Relaxed point defects in TaGe4Si12Mo7 (P4/mmm)

Each is one defect in a periodic cell, named by the atoms that it adds and removes. Nearby atoms may have rearranged, and its site needn't be the most stable one. Unless it was free, the lattice is the bulk crystal's, which may come from another functional.

One interstitial H atom (Ge16HMo28Si48Ta4), relaxed in r2SCAN with the lattice free:
97
Lattice="6.4797 0 0 6.4797 6.4842 0 -16.1993 -16.2106 31.8338" pbc="T T T"
Ta 3.239 0.004 0.01
Ta 6.479 0.009 0.008
Ta 3.239 3.233 0.01
Ta 6.479 3.229 0.008
Ge 1.62 1.619 1.433
Ge 4.858 1.619 1.433
Ge 8.103 4.861 1.435
Ge 11.335 4.861 1.435
Si -0.001 -0.004 2.84
Si 3.239 -0.003 2.839
Si 3.239 3.24 2.839
Si 6.479 3.241 2.84
Mo -1.621 -1.623 4.123
Mo 1.62 -1.623 4.123
Mo 1.62 1.619 4.124
Mo 4.858 1.619 4.124
Si -0.001 -0.002 5.4
Si 3.239 -0.002 5.4
Si 3.239 3.24 5.4
Si 6.479 3.239 5.4
Si -1.621 -1.623 6.728
Si 1.619 -1.623 6.728
Si 1.619 1.619 6.728
Si 4.859 1.619 6.728
Mo -3.241 -3.244 8.013
Mo -0.001 -3.244 8.013
Mo -0.001 -0.002 8.013
Mo 3.239 -0.002 8.013
Si -1.621 -1.623 9.29
Si 1.619 -1.623 9.29
Si 1.619 1.619 9.29
Si 4.859 1.619 9.29
Si -3.241 -3.244 10.618
Si -0.001 -3.245 10.618
Si -0.001 -0.002 10.618
Si 3.239 -0.002 10.618
Mo -4.861 -4.866 11.901
Mo -1.621 -4.866 11.901
Mo -1.621 -1.623 11.901
Mo 1.619 -1.623 11.901
Si -6.481 -6.487 13.175
Si -3.241 -6.487 13.175
Si -3.241 -3.244 13.175
Si -0.001 -3.245 13.175
Ge -4.861 -4.866 14.58
Ge -1.621 -4.866 14.58
Ge -1.621 -1.623 14.58
Ge 1.619 -1.623 14.58
Mo -6.481 -6.487 15.919
Mo -3.241 -6.487 15.919
Mo -3.241 -3.244 15.919
Mo -0.001 -3.245 15.919
Ge -8.101 -8.108 17.255
Ge -4.861 -8.108 17.255
Ge -4.861 -4.866 17.255
Ge -1.621 -4.866 17.255
Si -6.481 -6.487 18.659
Si -3.241 -6.487 18.659
Si -3.241 -3.245 18.659
Si -0.001 -3.244 18.659
Mo -8.1 -8.108 19.937
Mo -4.861 -8.108 19.937
Mo -4.861 -4.866 19.937
Mo -1.621 -4.866 19.937
Si -9.72 -9.729 21.216
Si -6.481 -9.729 21.216
Si -6.481 -6.487 21.216
Si -3.241 -6.487 21.216
Si -11.34 -11.35 22.544
Si -8.1 -11.35 22.544
Si -8.101 -8.108 22.544
Si -4.86 -8.108 22.544
Mo -9.72 -9.729 23.825
Mo -6.481 -9.728 23.825
Mo -6.481 -6.487 23.825
Mo -3.241 -6.486 23.825
Si -11.34 -11.35 25.106
Si -8.101 -11.35 25.106
Si -8.102 -8.108 25.106
Si -4.859 -8.108 25.106
Si -9.72 -12.963 26.433
Si -6.481 -12.964 26.428
Si -9.72 -9.736 26.433
Si -6.481 -9.735 26.428
Mo -11.342 -11.35 27.718
Mo -8.098 -11.35 27.718
Mo -4.858 -8.108 27.71
Mo -1.623 -8.108 27.71
Si -12.96 -13.016 28.977
Si -9.72 -12.994 28.995
Si -6.481 -9.683 28.977
Si -3.241 -9.706 28.995
Ge -14.577 -14.592 30.428
Ge -11.344 -14.592 30.428
Ge -7.967 -11.35 30.377
Ge -4.994 -11.35 30.377
H -9.72 -11.35 30.935
